Relaxed structures from a DFT study of the reaction AsH2C(CH3)3(g) → AsHC(CH3)3* + H* (dissociative adsorption; AsHC(CH3)3 goes to the Si atom and H to the Ge atom) at neighbouring atoms of two dimers in one row (bare Si and bare Ge) on clean Si(001)-2×1

They can include metastable forms and reference structures, such as a clean host or a free molecule. Learned potentials proposed many of the starting structures, and made any amorphous part.

A slab (GeH32Si111), relaxed in r2SCAN+rVV10 with the first 64 atoms held:
144
Lattice="15.3748 0 0 0 15.3748 0 0 0 27.5" pbc="T T F"
H 1.922 0.789 6
H 5.766 0.789 6
H 9.609 0.789 6
H 13.453 0.789 6
H 1.922 3.055 6
H 5.766 3.055 6
H 9.609 3.055 6
H 13.453 3.055 6
H 1.922 4.633 6
H 5.766 4.633 6
H 9.609 4.633 6
H 13.453 4.633 6
H 1.922 6.899 6
H 5.766 6.899 6
H 9.609 6.899 6
H 13.453 6.899 6
H 1.922 8.476 6
H 5.766 8.476 6
H 9.609 8.476 6
H 13.453 8.476 6
H 1.922 10.742 6
H 5.766 10.742 6
H 9.609 10.742 6
H 13.453 10.742 6
H 1.922 12.32 6
H 5.766 12.32 6
H 9.609 12.32 6
H 13.453 12.32 6
H 1.922 14.586 6
H 5.766 14.586 6
H 9.609 14.586 6
H 13.453 14.586 6
Si 1.922 1.922 6.968
Si 5.766 1.922 6.968
Si 9.609 1.922 6.968
Si 13.453 1.922 6.968
Si 1.922 5.766 6.968
Si 5.766 5.766 6.968
Si 9.609 5.766 6.968
Si 13.453 5.766 6.968
Si 1.922 9.609 6.968
Si 5.766 9.609 6.968
Si 9.609 9.609 6.968
Si 13.453 9.609 6.968
Si 1.922 13.453 6.968
Si 5.766 13.453 6.968
Si 9.609 13.453 6.968
Si 13.453 13.453 6.968
Si 0 1.922 8.327
Si 3.844 1.922 8.327
Si 7.687 1.922 8.327
Si 11.531 1.922 8.327
Si 0 5.766 8.327
Si 3.844 5.766 8.327
Si 7.687 5.766 8.327
Si 11.531 5.766 8.327
Si 0 9.609 8.327
Si 3.844 9.609 8.327
Si 7.687 9.609 8.327
Si 11.531 9.609 8.327
Si 0 13.453 8.327
Si 3.844 13.453 8.327
Si 7.687 13.453 8.327
Si 11.531 13.453 8.327
Si 3.909 0.001 9.681
Si 7.673 -0.001 9.689
Si 11.592 -0.001 9.684
Si 15.36 0.001 9.683
Si 3.859 3.844 9.685
Si 7.621 3.844 9.681
Si 11.546 3.844 9.684
Si 15.31 3.844 9.681
Si 3.909 7.686 9.68
Si 7.674 7.689 9.688
Si 11.592 7.689 9.685
Si 15.36 7.687 9.684
Si 3.861 11.531 9.685
Si 7.621 11.531 9.681
Si 11.547 11.531 9.684
Si 15.312 11.531 9.68
Si 1.955 0 10.939
Si 1.889 3.843 10.939
Si 9.576 3.844 10.937
Si 1.955 7.687 10.939
Si 1.891 11.532 10.939
Si 9.577 11.53 10.937
Si 9.641 7.696 10.953
Si 9.642 15.367 10.953
Si 5.792 0.002 11.141
Si 13.483 0.001 11.138
Si 5.736 3.842 11.142
Si 13.423 3.845 11.14
Si 5.793 7.685 11.14
Si 13.483 7.687 11.139
Si 5.736 11.533 11.143
Si 13.427 11.529 11.137
Si 1.919 1.921 12.267
Si 9.609 1.924 12.269
Si 1.921 5.765 12.266
Si 9.607 5.764 12.269
Si 1.924 9.609 12.265
Si 9.602 9.623 12.281
Si 9.604 13.439 12.28
Si 1.922 13.453 12.265
Si 13.453 1.922 12.545
Si 13.452 5.766 12.549
Si 5.766 9.606 12.545
Si 13.459 9.609 12.544
Si 5.765 13.457 12.549
Si 13.46 13.452 12.541
Si 5.765 1.922 12.554
Si 5.766 5.764 12.551
Si 3.734 1.815 13.804
Si 11.427 1.817 13.8
Si 0.104 2.028 13.802
Si 7.793 2.033 13.806
Si 0.106 5.66 13.801
Si 7.792 5.65 13.806
Si 3.737 5.87 13.802
Si 11.424 5.875 13.802
Si 3.739 9.503 13.8
Si 11.436 9.513 13.801
Si 0.109 9.715 13.8
Si 7.781 9.714 13.811
Si 0.108 13.343 13.8
Si 7.783 13.349 13.812
Si 11.439 13.547 13.799
Si 3.736 13.563 13.801
Si 0.984 -0.001 14.539
Si 8.681 -0.001 14.518
Si 2.842 3.844 14.534
Si 10.548 3.845 14.544
Si 0.998 7.686 14.533
Si 8.667 7.687 14.523
Si 2.853 11.532 14.534
Si 10.566 11.531 14.563
Si 10.89 7.694 15.249
Si 10.903 15.369 15.247
Si 3.208 0 15.261
Si 0.619 3.844 15.261
Si 8.323 3.842 15.267
Si 3.221 7.688 15.259
Si 0.629 11.529 15.26
Ge 8.269 11.531 15.411

A slab (AsC4GeH43Si111), relaxed in r2SCAN+rVV10 with the first 64 atoms held:
160
Lattice="15.3748 0 0 0 15.3748 0 0 0 27.5" pbc="T T F"
H 1.922 0.789 6
H 5.766 0.789 6
H 9.609 0.789 6
H 13.453 0.789 6
H 1.922 3.055 6
H 5.766 3.055 6
H 9.609 3.055 6
H 13.453 3.055 6
H 1.922 4.633 6
H 5.766 4.633 6
H 9.609 4.633 6
H 13.453 4.633 6
H 1.922 6.899 6
H 5.766 6.899 6
H 9.609 6.899 6
H 13.453 6.899 6
H 1.922 8.476 6
H 5.766 8.476 6
H 9.609 8.476 6
H 13.453 8.476 6
H 1.922 10.742 6
H 5.766 10.742 6
H 9.609 10.742 6
H 13.453 10.742 6
H 1.922 12.32 6
H 5.766 12.32 6
H 9.609 12.32 6
H 13.453 12.32 6
H 1.922 14.586 6
H 5.766 14.586 6
H 9.609 14.586 6
H 13.453 14.586 6
Si 1.922 1.922 6.968
Si 5.766 1.922 6.968
Si 9.609 1.922 6.968
Si 13.453 1.922 6.968
Si 1.922 5.766 6.968
Si 5.766 5.766 6.968
Si 9.609 5.766 6.968
Si 13.453 5.766 6.968
Si 1.922 9.609 6.968
Si 5.766 9.609 6.968
Si 9.609 9.609 6.968
Si 13.453 9.609 6.968
Si 1.922 13.453 6.968
Si 5.766 13.453 6.968
Si 9.609 13.453 6.968
Si 13.453 13.453 6.968
Si 0 1.922 8.327
Si 3.844 1.922 8.327
Si 7.687 1.922 8.327
Si 11.531 1.922 8.327
Si 0 5.766 8.327
Si 3.844 5.766 8.327
Si 7.687 5.766 8.327
Si 11.531 5.766 8.327
Si 0 9.609 8.327
Si 3.844 9.609 8.327
Si 7.687 9.609 8.327
Si 11.531 9.609 8.327
Si 0 13.453 8.327
Si 3.844 13.453 8.327
Si 7.687 13.453 8.327
Si 11.531 13.453 8.327
Si 3.906 0 9.679
Si 7.672 -0.001 9.685
Si 15.358 0 9.683
Si 3.861 3.844 9.686
Si 7.629 3.845 9.686
Si 11.545 3.843 9.685
Si 15.308 3.845 9.684
Si 3.909 7.686 9.679
Si 7.676 7.688 9.688
Si 11.593 7.688 9.682
Si 15.356 7.687 9.685
Si 3.862 11.531 9.686
Si 7.628 11.531 9.684
Si 11.549 11.533 9.682
Si 15.309 11.53 9.682
Si 11.592 15.373 9.682
Si 1.953 0.001 10.939
Si 1.889 3.846 10.942
Si 9.584 3.85 10.95
Si 1.954 7.686 10.935
Si 1.89 11.531 10.939
Si 9.587 11.529 10.942
Si 9.639 15.365 10.944
Si 9.644 7.692 10.95
Si 5.79 0.001 11.136
Si 13.481 0 11.137
Si 5.738 3.844 11.142
Si 13.419 3.849 11.144
Si 5.791 7.685 11.136
Si 13.479 7.687 11.14
Si 5.739 11.532 11.141
Si 13.423 11.527 11.14
Si 1.92 1.923 12.268
Si 9.614 1.916 12.261
Si 1.919 5.769 12.27
Si 9.605 5.769 12.276
Si 1.92 9.606 12.264
Si 9.612 9.62 12.27
Si 9.605 13.444 12.275
Si 1.92 13.453 12.267
Si 5.762 1.919 12.546
Si 13.449 1.921 12.543
Si 5.774 9.605 12.542
Si 13.436 9.605 12.549
Si 5.765 13.458 12.546
Si 13.45 13.452 12.542
Si 5.769 5.766 12.55
Si 13.433 5.772 12.555
Si 3.735 1.818 13.804
Si 11.425 1.809 13.797
Si 0.099 2.03 13.798
Si 7.794 2.013 13.789
Si 0.094 5.658 13.799
Si 7.807 5.682 13.78
Si 3.74 5.877 13.803
Si 11.41 5.904 13.825
Si 3.743 9.509 13.79
Si 11.417 9.485 13.823
Si 0.096 9.714 13.793
Si 7.815 9.685 13.763
Si 0.1 13.344 13.798
Si 7.784 13.348 13.806
Si 11.429 13.546 13.802
Si 3.737 13.568 13.802
Si 0.978 -0.001 14.535
Si 2.848 3.849 14.534
Si 10.558 3.853 14.509
Si 0.971 7.687 14.538
Si 2.852 11.536 14.525
Si 10.554 11.517 14.539
Si 8.687 15.366 14.521
Si 8.516 7.683 14.805
Si 8.339 3.84 15.195
Si 3.201 0.004 15.261
Si 0.622 3.845 15.259
Si 3.204 7.699 15.252
Si 10.892 7.693 15.341
Si 0.629 11.527 15.252
Si 10.909 15.368 15.257
Ge 8.266 11.515 15.361
H 5.878 8.474 16.506
H 6.326 5.086 16.844
As 7.258 7.971 16.851
H 4.955 6.09 17.378
H 7.795 9.152 17.609
C 5.891 5.62 17.692
H 8.639 5.448 17.864
C 6.865 6.637 18.277
H 5.658 4.878 18.461
C 8.181 5.994 18.692
H 8.896 6.729 19.066
H 5.305 7.909 19.118
C 6.223 7.406 19.427
H 7.986 5.276 19.494
H 6.903 8.145 19.856
H 5.962 6.695 20.216

A slab (AsC4GeH43Si111), relaxed in r2SCAN+rVV10 with the first 64 atoms held:
160
Lattice="15.3748 0 0 0 15.3748 0 0 0 27.5" pbc="T T F"
H 1.922 0.789 6
H 5.766 0.789 6
H 9.609 0.789 6
H 13.453 0.789 6
H 1.922 3.055 6
H 5.766 3.055 6
H 9.609 3.055 6
H 13.453 3.055 6
H 1.922 4.633 6
H 5.766 4.633 6
H 9.609 4.633 6
H 13.453 4.633 6
H 1.922 6.899 6
H 5.766 6.899 6
H 9.609 6.899 6
H 13.453 6.899 6
H 1.922 8.476 6
H 5.766 8.476 6
H 9.609 8.476 6
H 13.453 8.476 6
H 1.922 10.742 6
H 5.766 10.742 6
H 9.609 10.742 6
H 13.453 10.742 6
H 1.922 12.32 6
H 5.766 12.32 6
H 9.609 12.32 6
H 13.453 12.32 6
H 1.922 14.586 6
H 5.766 14.586 6
H 9.609 14.586 6
H 13.453 14.586 6
Si 1.922 1.922 6.968
Si 5.766 1.922 6.968
Si 9.609 1.922 6.968
Si 13.453 1.922 6.968
Si 1.922 5.766 6.968
Si 5.766 5.766 6.968
Si 9.609 5.766 6.968
Si 13.453 5.766 6.968
Si 1.922 9.609 6.968
Si 5.766 9.609 6.968
Si 9.609 9.609 6.968
Si 13.453 9.609 6.968
Si 1.922 13.453 6.968
Si 5.766 13.453 6.968
Si 9.609 13.453 6.968
Si 13.453 13.453 6.968
Si 0 1.922 8.327
Si 3.844 1.922 8.327
Si 7.687 1.922 8.327
Si 11.531 1.922 8.327
Si 0 5.766 8.327
Si 3.844 5.766 8.327
Si 7.687 5.766 8.327
Si 11.531 5.766 8.327
Si 0 9.609 8.327
Si 3.844 9.609 8.327
Si 7.687 9.609 8.327
Si 11.531 9.609 8.327
Si 0 13.453 8.327
Si 3.844 13.453 8.327
Si 7.687 13.453 8.327
Si 11.531 13.453 8.327
Si 3.908 0.001 9.681
Si 7.672 -0.001 9.687
Si 11.588 -0.001 9.686
Si 15.358 0 9.685
Si 3.865 3.844 9.687
Si 7.626 3.844 9.684
Si 11.544 3.841 9.681
Si 15.31 3.842 9.677
Si 3.91 7.687 9.683
Si 7.674 7.689 9.69
Si 11.588 7.689 9.684
Si 15.358 7.687 9.682
Si 3.867 11.53 9.687
Si 7.626 11.531 9.684
Si 11.545 11.533 9.681
Si 15.312 11.533 9.676
Si 1.954 0 10.94
Si 1.89 3.841 10.934
Si 9.58 3.846 10.944
Si 1.953 7.687 10.938
Si 1.892 11.533 10.933
Si 9.581 11.526 10.944
Si 9.639 7.694 10.958
Si 9.635 15.367 10.956
Si 5.793 0.002 11.141
Si 13.48 0.002 11.139
Si 5.741 3.849 11.149
Si 13.423 3.837 11.129
Si 5.795 7.687 11.146
Si 13.481 7.686 11.133
Si 13.425 11.538 11.125
Si 5.743 11.526 11.15
Si 1.918 1.923 12.266
Si 9.603 1.923 12.272
Si 1.912 5.761 12.26
Si 9.598 5.761 12.269
Si 1.914 9.612 12.259
Si 9.592 9.622 12.283
Si 9.599 13.439 12.28
Si 1.92 13.451 12.265
Si 13.448 1.922 12.547
Si 13.442 5.754 12.528
Si 13.447 9.62 12.522
Si 5.767 13.456 12.549
Si 13.452 13.453 12.542
Si 5.767 1.924 12.551
Si 5.78 5.771 12.565
Si 5.781 9.602 12.564
Si 3.736 1.817 13.801
Si 11.42 1.819 13.802
Si 0.101 2.028 13.801
Si 7.789 2.035 13.814
Si 0.087 5.64 13.784
Si 7.823 5.684 13.806
Si 3.732 5.868 13.791
Si 11.427 5.874 13.785
Si 3.733 9.51 13.789
Si 11.438 9.51 13.785
Si 0.088 9.733 13.781
Si 7.813 9.69 13.819
Si 0.102 13.346 13.799
Si 7.782 13.349 13.816
Si 11.429 13.545 13.8
Si 3.738 13.563 13.8
Si 0.985 0 14.535
Si 8.671 0.002 14.526
Si 2.846 3.843 14.534
Si 10.542 3.855 14.529
Si 0.929 7.686 14.495
Si 2.848 11.536 14.531
Si 10.562 11.52 14.549
Si 8.586 7.687 14.802
Si 3.137 7.69 15.202
Si 10.894 15.369 15.244
Si 3.21 0.002 15.257
Si 0.62 3.843 15.261
Si 8.32 3.856 15.255
Si 10.971 7.692 15.253
Si 0.622 11.53 15.258
Ge 8.275 11.526 15.395
H 5.543 6.366 16.546
H 5.547 8.989 16.561
As 8.137 7.669 17.174
C 5.658 6.402 17.632
C 5.666 8.942 17.646
H 8.865 6.508 17.786
H 8.873 8.814 17.808
H 6.189 5.503 17.952
H 6.203 9.835 17.973
H 4.653 6.382 18.063
C 6.377 7.668 18.086
H 4.662 8.966 18.081
C 6.619 7.659 19.59
H 7.161 6.768 19.911
H 7.168 8.543 19.92
H 5.65 7.66 20.1

A slab (AsC4GeH43Si111), relaxed in r2SCAN+rVV10 with the first 64 atoms held:
160
Lattice="15.3748 0 0 0 15.3748 0 0 0 27.5" pbc="T T F"
H 1.922 0.789 6
H 5.766 0.789 6
H 9.609 0.789 6
H 13.453 0.789 6
H 1.922 3.055 6
H 5.766 3.055 6
H 9.609 3.055 6
H 13.453 3.055 6
H 1.922 4.633 6
H 5.766 4.633 6
H 9.609 4.633 6
H 13.453 4.633 6
H 1.922 6.899 6
H 5.766 6.899 6
H 9.609 6.899 6
H 13.453 6.899 6
H 1.922 8.476 6
H 5.766 8.476 6
H 9.609 8.476 6
H 13.453 8.476 6
H 1.922 10.742 6
H 5.766 10.742 6
H 9.609 10.742 6
H 13.453 10.742 6
H 1.922 12.32 6
H 5.766 12.32 6
H 9.609 12.32 6
H 13.453 12.32 6
H 1.922 14.586 6
H 5.766 14.586 6
H 9.609 14.586 6
H 13.453 14.586 6
Si 1.922 1.922 6.968
Si 5.766 1.922 6.968
Si 9.609 1.922 6.968
Si 13.453 1.922 6.968
Si 1.922 5.766 6.968
Si 5.766 5.766 6.968
Si 9.609 5.766 6.968
Si 13.453 5.766 6.968
Si 1.922 9.609 6.968
Si 5.766 9.609 6.968
Si 9.609 9.609 6.968
Si 13.453 9.609 6.968
Si 1.922 13.453 6.968
Si 5.766 13.453 6.968
Si 9.609 13.453 6.968
Si 13.453 13.453 6.968
Si 0 1.922 8.327
Si 3.844 1.922 8.327
Si 7.687 1.922 8.327
Si 11.531 1.922 8.327
Si 0 5.766 8.327
Si 3.844 5.766 8.327
Si 7.687 5.766 8.327
Si 11.531 5.766 8.327
Si 0 9.609 8.327
Si 3.844 9.609 8.327
Si 7.687 9.609 8.327
Si 11.531 9.609 8.327
Si 0 13.453 8.327
Si 3.844 13.453 8.327
Si 7.687 13.453 8.327
Si 11.531 13.453 8.327
Si 3.907 0.001 9.679
Si 7.673 -0.001 9.687
Si 11.587 -0.001 9.688
Si 15.355 0 9.686
Si 3.86 3.844 9.685
Si 7.628 3.844 9.682
Si 11.55 3.841 9.683
Si 15.309 3.844 9.684
Si 3.908 7.687 9.678
Si 7.675 7.689 9.686
Si 11.594 7.689 9.682
Si 15.357 7.687 9.685
Si 3.862 11.531 9.685
Si 7.628 11.531 9.683
Si 11.551 11.533 9.683
Si 15.31 11.531 9.682
Si 1.952 0 10.937
Si 1.89 3.844 10.941
Si 9.586 3.843 10.94
Si 1.954 7.687 10.936
Si 9.644 7.695 10.948
Si 1.891 11.531 10.939
Si 9.586 11.531 10.94
Si 9.635 15.368 10.959
Si 5.792 0.002 11.137
Si 13.477 0.001 11.143
Si 5.738 3.845 11.138
Si 13.423 3.845 11.145
Si 5.792 7.687 11.134
Si 13.48 7.686 11.14
Si 5.739 11.53 11.139
Si 13.425 11.53 11.141
Si 1.92 1.921 12.266
Si 9.601 1.925 12.275
Si 1.921 5.768 12.266
Si 9.61 5.762 12.255
Si 1.922 9.607 12.266
Si 9.605 9.624 12.27
Si 9.598 13.44 12.282
Si 1.92 13.454 12.264
Si 5.765 1.924 12.544
Si 5.773 5.767 12.543
Si 5.774 9.605 12.542
Si 13.444 9.607 12.547
Si 5.765 13.456 12.542
Si 13.449 13.453 12.549
Si 13.444 1.922 12.554
Si 13.44 5.768 12.553
Si 3.739 1.815 13.797
Si 11.414 1.822 13.81
Si 0.103 2.023 13.802
Si 7.782 2.039 13.81
Si 0.101 5.662 13.8
Si 7.819 5.681 13.757
Si 3.744 5.874 13.795
Si 11.409 5.887 13.806
Si 3.745 9.503 13.793
Si 11.422 9.495 13.809
Si 0.102 9.712 13.798
Si 7.809 9.689 13.77
Si 0.105 13.348 13.8
Si 7.776 13.345 13.812
Si 11.423 13.542 13.808
Si 3.74 13.562 13.795
Si 8.655 0.001 14.526
Si 2.86 3.845 14.531
Si 10.529 3.858 14.529
Si 0.987 7.687 14.541
Si 2.859 11.532 14.528
Si 10.549 11.514 14.549
Si 0.999 15.373 14.535
Si 8.523 7.685 14.782
Si 0.636 3.843 15.247
Si 8.302 3.872 15.237
Si 0.635 11.529 15.25
Si 10.876 15.369 15.243
Si 3.225 0 15.26
Si 3.219 7.689 15.255
Si 10.902 7.69 15.297
Ge 8.257 11.507 15.374
As 7.308 7.668 16.872
H 6.356 6.508 16.956
H 6.341 8.815 16.97
H 9.837 6.402 17.918
H 9.834 8.933 17.926
H 8.475 5.495 18.602
C 8.216 7.663 18.639
H 8.468 9.833 18.616
C 9.072 6.404 18.698
C 9.069 8.925 18.706
H 9.582 6.372 19.666
H 6.502 6.772 19.652
C 7.135 7.659 19.713
H 6.502 8.546 19.658
H 9.578 8.952 19.674
H 7.619 7.655 20.695

A slab (AsC4GeH45Si111), relaxed in r2SCAN+rVV10 with the first 64 atoms held:
162
Lattice="15.3748 0 0 0 15.3748 0 0 0 27.5" pbc="T T F"
H 1.922 0.789 6
H 5.766 0.789 6
H 9.609 0.789 6
H 13.453 0.789 6
H 1.922 3.055 6
H 5.766 3.055 6
H 9.609 3.055 6
H 13.453 3.055 6
H 1.922 4.633 6
H 5.766 4.633 6
H 9.609 4.633 6
H 13.453 4.633 6
H 1.922 6.899 6
H 5.766 6.899 6
H 9.609 6.899 6
H 13.453 6.899 6
H 1.922 8.476 6
H 5.766 8.476 6
H 9.609 8.476 6
H 13.453 8.476 6
H 1.922 10.742 6
H 5.766 10.742 6
H 9.609 10.742 6
H 13.453 10.742 6
H 1.922 12.32 6
H 5.766 12.32 6
H 9.609 12.32 6
H 13.453 12.32 6
H 1.922 14.586 6
H 5.766 14.586 6
H 9.609 14.586 6
H 13.453 14.586 6
Si 1.922 1.922 6.968
Si 5.766 1.922 6.968
Si 9.609 1.922 6.968
Si 13.453 1.922 6.968
Si 1.922 5.766 6.968
Si 5.766 5.766 6.968
Si 9.609 5.766 6.968
Si 13.453 5.766 6.968
Si 1.922 9.609 6.968
Si 5.766 9.609 6.968
Si 9.609 9.609 6.968
Si 13.453 9.609 6.968
Si 1.922 13.453 6.968
Si 5.766 13.453 6.968
Si 9.609 13.453 6.968
Si 13.453 13.453 6.968
Si 0 1.922 8.327
Si 3.844 1.922 8.327
Si 7.687 1.922 8.327
Si 11.531 1.922 8.327
Si 0 5.766 8.327
Si 3.844 5.766 8.327
Si 7.687 5.766 8.327
Si 11.531 5.766 8.327
Si 0 9.609 8.327
Si 3.844 9.609 8.327
Si 7.687 9.609 8.327
Si 11.531 9.609 8.327
Si 0 13.453 8.327
Si 3.844 13.453 8.327
Si 7.687 13.453 8.327
Si 11.531 13.453 8.327
Si 3.902 0.002 9.675
Si 7.674 0.001 9.684
Si 11.593 -0.001 9.683
Si 15.355 0 9.686
Si 3.864 3.844 9.688
Si 7.631 3.846 9.69
Si 11.541 3.844 9.69
Si 15.313 3.843 9.681
Si 3.903 7.685 9.679
Si 7.664 7.687 9.683
Si 11.583 7.687 9.685
Si 15.355 7.687 9.686
Si 3.863 11.531 9.685
Si 7.637 11.529 9.684
Si 11.557 11.532 9.68
Si 15.314 11.532 9.68
Si 1.952 0.001 10.939
Si 1.892 3.845 10.941
Si 1.951 7.686 10.941
Si 9.626 7.696 10.946
Si 1.893 11.531 10.94
Si 9.597 11.524 10.941
Si 9.64 15.368 10.946
Si 9.581 3.856 10.967
Si 5.787 0.007 11.124
Si 5.741 3.849 11.148
Si 13.425 3.837 11.136
Si 5.784 7.679 11.137
Si 13.474 7.689 11.137
Si 5.745 11.527 11.136
Si 13.431 11.535 11.139
Si 13.479 15.37 11.144
Si 1.923 1.922 12.266
Si 9.618 1.915 12.277
Si 1.921 5.766 12.272
Si 9.57 5.788 12.284
Si 1.923 9.609 12.267
Si 9.617 9.612 12.264
Si 9.645 13.443 12.258
Si 1.923 13.454 12.266
Si 5.76 1.919 12.545
Si 13.459 5.762 12.536
Si 5.762 9.602 12.537
Si 13.451 9.61 12.543
Si 5.749 13.463 12.522
Si 13.455 1.918 12.552
Si 5.771 5.766 12.566
Si 13.443 13.453 12.558
Si 7.806 9.578 13.745
Si 7.789 13.432 13.734
Si 3.736 1.818 13.803
Si 11.435 1.794 13.818
Si 0.109 2.027 13.802
Si 7.787 2.013 13.799
Si 0.102 5.651 13.804
Si 7.799 5.717 13.826
Si 11.424 5.812 13.77
Si 3.738 5.878 13.808
Si 3.741 9.504 13.799
Si 11.414 9.604 13.78
Si 0.102 9.719 13.796
Si 0.104 13.344 13.798
Si 11.408 13.507 13.805
Si 3.738 13.567 13.801
Si 8.724 0.026 14.538
Si 2.854 3.849 14.541
Si 10.519 3.806 14.528
Si 0.977 7.687 14.529
Si 2.862 11.534 14.533
Si 0.995 15.371 14.533
Si 8.337 7.679 15.039
Si 10.75 7.699 15.018
Ge 8.425 11.519 15.024
Si 10.867 11.544 14.994
Si 8.311 3.837 15.193
Si 3.219 0.004 15.265
Si 0.628 3.839 15.266
Si 3.2 7.695 15.257
Si 0.636 11.531 15.255
Si 10.936 15.345 15.254
H 11.319 7.682 16.399
H 11.392 11.527 16.39
H 7.835 11.588 16.435
H 6.398 5.484 16.553
H 6.1 8.578 16.59
As 7.501 8.371 17.161
H 5.092 6.351 17.377
C 6.04 5.828 17.526
H 8.796 5.583 17.559
H 5.846 4.937 18.136
C 7.059 6.715 18.224
C 8.368 5.98 18.482
H 9.108 6.63 18.956
H 8.191 5.131 19.151
H 5.557 7.805 19.371
C 6.477 7.239 19.537
H 7.183 7.879 20.068
H 6.233 6.392 20.188

A slab (AsC4GeH43Si111), relaxed in r2SCAN+rVV10 with the first 64 atoms held:
160
Lattice="15.3748 0 0 0 15.3748 0 0 0 27.5" pbc="T T F"
H 1.922 0.789 6
H 5.766 0.789 6
H 9.609 0.789 6
H 13.453 0.789 6
H 1.922 3.055 6
H 5.766 3.055 6
H 9.609 3.055 6
H 13.453 3.055 6
H 1.922 4.633 6
H 5.766 4.633 6
H 9.609 4.633 6
H 13.453 4.633 6
H 1.922 6.899 6
H 5.766 6.899 6
H 9.609 6.899 6
H 13.453 6.899 6
H 1.922 8.476 6
H 5.766 8.476 6
H 9.609 8.476 6
H 13.453 8.476 6
H 1.922 10.742 6
H 5.766 10.742 6
H 9.609 10.742 6
H 13.453 10.742 6
H 1.922 12.32 6
H 5.766 12.32 6
H 9.609 12.32 6
H 13.453 12.32 6
H 1.922 14.586 6
H 5.766 14.586 6
H 9.609 14.586 6
H 13.453 14.586 6
Si 1.922 1.922 6.968
Si 5.766 1.922 6.968
Si 9.609 1.922 6.968
Si 13.453 1.922 6.968
Si 1.922 5.766 6.968
Si 5.766 5.766 6.968
Si 9.609 5.766 6.968
Si 13.453 5.766 6.968
Si 1.922 9.609 6.968
Si 5.766 9.609 6.968
Si 9.609 9.609 6.968
Si 13.453 9.609 6.968
Si 1.922 13.453 6.968
Si 5.766 13.453 6.968
Si 9.609 13.453 6.968
Si 13.453 13.453 6.968
Si 0 1.922 8.327
Si 3.844 1.922 8.327
Si 7.687 1.922 8.327
Si 11.531 1.922 8.327
Si 0 5.766 8.327
Si 3.844 5.766 8.327
Si 7.687 5.766 8.327
Si 11.531 5.766 8.327
Si 0 9.609 8.327
Si 3.844 9.609 8.327
Si 7.687 9.609 8.327
Si 11.531 9.609 8.327
Si 0 13.453 8.327
Si 3.844 13.453 8.327
Si 7.687 13.453 8.327
Si 11.531 13.453 8.327
Si 3.899 0.002 9.674
Si 7.67 0 9.682
Si 15.355 0 9.684
Si 3.863 3.844 9.687
Si 7.628 3.846 9.688
Si 11.54 3.845 9.689
Si 15.314 3.843 9.68
Si 3.904 7.684 9.678
Si 7.668 7.687 9.687
Si 11.581 7.688 9.687
Si 15.357 7.687 9.685
Si 3.865 11.531 9.684
Si 7.641 11.528 9.688
Si 11.556 11.531 9.681
Si 15.316 11.532 9.68
Si 11.59 15.373 9.683
Si 1.95 0.001 10.939
Si 1.892 3.844 10.941
Si 1.952 7.686 10.94
Si 1.895 11.531 10.939
Si 9.635 15.365 10.944
Si 9.577 3.854 10.964
Si 9.629 7.691 10.958
Si 9.602 11.519 10.951
Si 5.783 0.009 11.122
Si 5.739 3.849 11.147
Si 13.426 3.837 11.133
Si 5.784 7.678 11.136
Si 13.476 7.689 11.135
Si 5.745 11.529 11.136
Si 13.433 11.537 11.136
Si 13.479 15.373 11.141
Si 1.92 1.922 12.267
Si 9.612 1.913 12.268
Si 1.923 5.766 12.271
Si 9.566 5.78 12.294
Si 1.925 9.609 12.266
Si 9.614 9.608 12.284
Si 9.642 13.441 12.263
Si 1.92 13.454 12.266
Si 5.759 1.919 12.544
Si 13.455 1.921 12.547
Si 13.467 5.762 12.532
Si 5.758 9.602 12.535
Si 13.464 9.611 12.537
Si 5.746 13.467 12.521
Si 5.769 5.765 12.565
Si 13.449 13.455 12.552
Si 7.783 13.437 13.734
Si 3.735 1.819 13.803
Si 11.43 1.805 13.801
Si 0.106 2.029 13.804
Si 7.786 2.017 13.794
Si 0.106 5.653 13.804
Si 7.792 5.709 13.83
Si 11.439 5.808 13.773
Si 3.738 5.878 13.809
Si 3.74 9.504 13.798
Si 7.793 9.574 13.752
Si 11.443 9.609 13.787
Si 0.108 9.722 13.796
Si 0.105 13.346 13.799
Si 11.42 13.525 13.799
Si 3.736 13.57 13.8
Si 0.989 -0.001 14.538
Si 8.723 0.03 14.532
Si 2.853 3.849 14.542
Si 10.516 3.814 14.522
Si 0.978 7.689 14.529
Si 2.86 11.536 14.53
Si 10.85 11.556 14.936
Si 8.322 7.672 15.039
Si 10.729 7.697 14.957
Ge 8.416 11.52 15.02
Si 8.307 3.833 15.203
Si 10.937 15.361 15.244
Si 3.214 0.005 15.265
Si 0.627 3.841 15.267
Si 3.2 7.696 15.256
Si 0.636 11.534 15.258
H 7.845 11.592 16.439
H 6.383 5.485 16.554
H 6.111 8.591 16.604
As 7.511 8.364 17.171
H 5.083 6.37 17.367
C 6.022 5.835 17.523
H 8.779 5.564 17.572
H 5.812 4.948 18.134
C 7.047 6.711 18.228
C 8.346 5.96 18.494
H 9.088 6.598 18.979
H 8.153 5.108 19.154
H 5.553 7.819 19.367
C 6.464 7.241 19.538
H 7.176 7.871 20.074
H 6.205 6.397 20.186
